Relaxed structures: Fm-3m CdF2(110) on F-43m GaP(110)

1 cell of CdF2(110) on 1 of GaP(110), with [1-10] along [1-10]; the film is strained by +1.0% and +1.0% in the plane and −1.0% along its normal. The learned potential PET-MAD placed the film on the substrate, for up to three pairs of terminations. DFT then relaxed up to 6 Å on each side of the interface, with the rest of the substrate held and the rest of the film rigid, and the same atoms of each slab alone.

The interface (10 Cd, 20 F, 10 Ga and 10 P atoms), relaxed in r2SCAN+rVV10:
50
Lattice="3.8427 0 0 0 5.4344 0 0 0 50.4" pbc="T T F"
P 3.837 1.202 6.884
Ga 1.916 2.338 7.484
Ga 3.842 0.001 8.934
P 1.919 4.078 9.02
P 3.842 1.336 10.911
Ga 1.922 2.704 10.948
Ga 0 0 12.847
P 1.921 4.076 12.847
P 0 1.359 14.768
Ga 1.921 2.717 14.768
Ga 0 0 16.69
P 1.921 4.076 16.69
P 0 1.359 18.611
Ga 1.921 2.717 18.611
Ga 0 0.004 20.545
P 1.922 4.077 20.526
Ga 1.922 2.72 22.447
P 0.001 1.361 22.483
Ga 0.001 5.317 24.324
P 1.922 4.017 24.39
F 0.001 0.934 25.926
Cd 1.922 2.592 26.466
F 0.001 3.586 26.955
F 1.923 1.229 28.181
Cd 0.002 5.242 28.406
F 1.923 4.04 28.577
F 0.003 1.19 30.189
Cd 1.924 2.564 30.267
F 0.003 3.87 30.347
F 1.923 1.203 32.139
F 1.923 3.931 32.137
Cd 0.002 5.284 32.137
F 0.002 1.214 34.019
Cd 1.923 2.567 34.019
F 0.002 3.92 34.021
F 1.923 1.203 35.903
F 1.923 3.931 35.901
Cd 0.002 5.284 35.901
F 0.002 1.214 37.783
Cd 1.923 2.567 37.783
F 0.002 3.92 37.784
Cd 3.841 5.286 39.627
F 1.918 1.206 39.663
F 1.922 3.927 39.661
F 3.84 1.244 41.489
F 3.839 3.892 41.491
Cd 1.919 2.569 41.628
Cd 0 5.285 43.249
F 1.917 1.125 43.443
F 1.924 4.013 43.44

The strained slab of Fm-3m CdF2(110) alone (10 Cd and 20 F atoms), relaxed in r2SCAN+rVV10:
30
Lattice="3.8427 0 0 0 5.4344 0 0 0 30.24" pbc="T T F"
F 0.005 1.299 6.652
F 0.003 3.845 6.651
Cd 1.926 2.572 6.834
Cd 0.004 5.289 8.47
F 1.926 1.181 8.587
F 1.925 3.963 8.587
F 0.006 1.218 10.415
F 0.005 3.926 10.414
Cd 1.926 2.572 10.453
F 1.925 1.208 12.298
F 1.926 3.936 12.297
Cd 0.004 5.289 12.297
F 0.004 1.219 14.178
Cd 1.925 2.572 14.179
F 0.004 3.925 14.18
F 1.925 1.208 16.062
F 1.926 3.936 16.06
Cd 0.004 5.289 16.061
F 0.004 1.219 17.942
Cd 1.925 2.572 17.943
F 0.004 3.925 17.944
F 1.921 1.211 19.822
F 1.924 3.932 19.82
Cd 0.001 5.291 19.786
F 0 1.249 21.649
F 3.841 3.897 21.65
Cd 1.921 2.574 21.787
Cd 0.003 5.29 23.409
F 1.92 1.13 23.602
F 1.926 4.018 23.599
